Relaxed structures: P63/mmc Ti2AlC(0001) on P63/mmc Ti3AlC2(0001)

1 cell of Ti2AlC(0001) on 1 of Ti3AlC2(0001), with [1-210] along [11-20]; the film is strained by +0.5% and +0.5% in the plane and −0.2% along its normal. The learned potential PET-MAD placed the film on the substrate, for up to three pairs of terminations. DFT then relaxed up to 6 Å on each side of the interface, with the rest of the substrate held and the rest of the film rigid, and the same atoms of each slab alone.

The slab of P63/mmc Ti3AlC2(0001) alone (2 Al, 4 C and 6 Ti atoms), relaxed in r2SCAN+rVV10:
12
Lattice="3.0669 0 0 -1.5335 2.6561 0 0 0 30.24" pbc="T T F"
Ti 1.532 0.886 7.001
C 0 1.771 8.04
Ti 3.065 0.001 9.359
C 1.535 0.886 10.637
Ti 0 1.771 11.709
Al 0 0 13.99
Ti 0 1.771 16.27
C 1.534 0.885 17.349
Ti 0 0.001 18.637
C -0.001 1.771 19.92
Ti 1.532 0.886 21.007
Al 0.004 0.002 23.239

The strained slab of P63/mmc Ti2AlC(0001) alone (2 Al, 2 C and 4 Ti atoms), relaxed in r2SCAN+rVV10:
8
Lattice="3.0669 0 0 -1.5335 2.6561 0 0 0 25.6" pbc="T T F"
Ti 1.527 0.882 7.14
C -0.005 1.766 8.255
Ti 1.527 2.652 9.423
Al 1.532 0.879 11.683
Ti 1.533 2.65 13.928
C -0.001 1.765 15.07
Ti 1.532 0.88 16.23
Al -1.531 2.654 18.457

The interface (4 Al, 6 C and 10 Ti atoms), relaxed in r2SCAN+rVV10:
20
Lattice="3.0669 0 0 -1.5335 2.6561 0 0 0 43.2" pbc="T T F"
Al -1.53 2.655 6.527
Ti -0.001 1.77 8.766
C 1.533 0.884 9.855
Ti 3.065 0 11.135
C 0 1.771 12.424
Ti 1.534 0.885 13.502
Al 0 0 15.783
Ti 1.534 0.885 18.063
C 0.001 1.765 19.137
Ti 1.535 2.643 20.432
C 1.536 0.865 21.716
Ti 0.002 1.746 22.808
Ti 1.532 2.619 25.375
C 1.529 0.847 26.547
Ti -0.004 1.73 27.677
Al 1.535 2.602 29.959
Ti 0.002 1.717 32.204
C 1.536 0.832 33.346
Ti 1.535 2.603 34.506
Al 0.006 1.721 36.733

The slab of P63/mmc Ti3AlC2(0001) alone (2 Al, 4 C and 6 Ti atoms), relaxed in r2SCAN+rVV10:
12
Lattice="3.0669 0 0 -1.5335 2.6561 0 0 0 30.24" pbc="T T F"
Al -1.53 2.655 7.001
Ti -0.001 1.77 9.24
C 1.533 0.884 10.328
Ti 3.065 0 11.609
C 0 1.771 12.897
Ti 1.534 0.885 13.976
Al 0 0 16.256
Ti 1.534 0.885 18.537
C 0 1.771 19.61
Ti 3.066 0.001 20.891
C 1.533 0.886 22.215
Ti 0.001 1.77 23.24

The interface (4 Al, 6 C and 10 Ti atoms), relaxed in r2SCAN+rVV10:
20
Lattice="3.0669 0 0 -1.5335 2.6561 0 0 0 43.2" pbc="T T F"
Al -1.53 2.655 6.679
Ti -0.001 1.77 8.918
C 1.533 0.884 10.007
Ti 3.065 0 11.287
C 0 1.771 12.576
Ti 1.534 0.885 13.654
Al 0 0 15.935
Ti 1.534 0.885 18.215
C -0.001 1.769 19.284
Ti 3.066 0 20.573
C 1.533 0.885 21.86
Ti 0 1.771 22.933
Al 3.063 0.001 25.201
Ti -0.006 1.768 27.448
C 1.528 0.883 28.589
Ti 1.527 2.654 29.73
Al -0.008 1.769 31.98
Ti 1.529 2.656 34.235
C 1.529 0.884 35.38
Ti -0.005 1.769 36.521

The strained slab of P63/mmc Ti2AlC(0001) alone (2 Al, 2 C and 4 Ti atoms), relaxed in r2SCAN+rVV10:
8
Lattice="3.0669 0 0 -1.5335 2.6561 0 0 0 25.6" pbc="T T F"
Al 1.533 2.652 7.141
Ti -0.005 1.769 9.355
C 1.527 0.884 10.514
Ti 1.528 2.655 11.642
Al -0.008 1.769 13.917
Ti 1.529 2.656 16.172
C 1.529 0.884 17.317
Ti -0.005 1.769 18.458
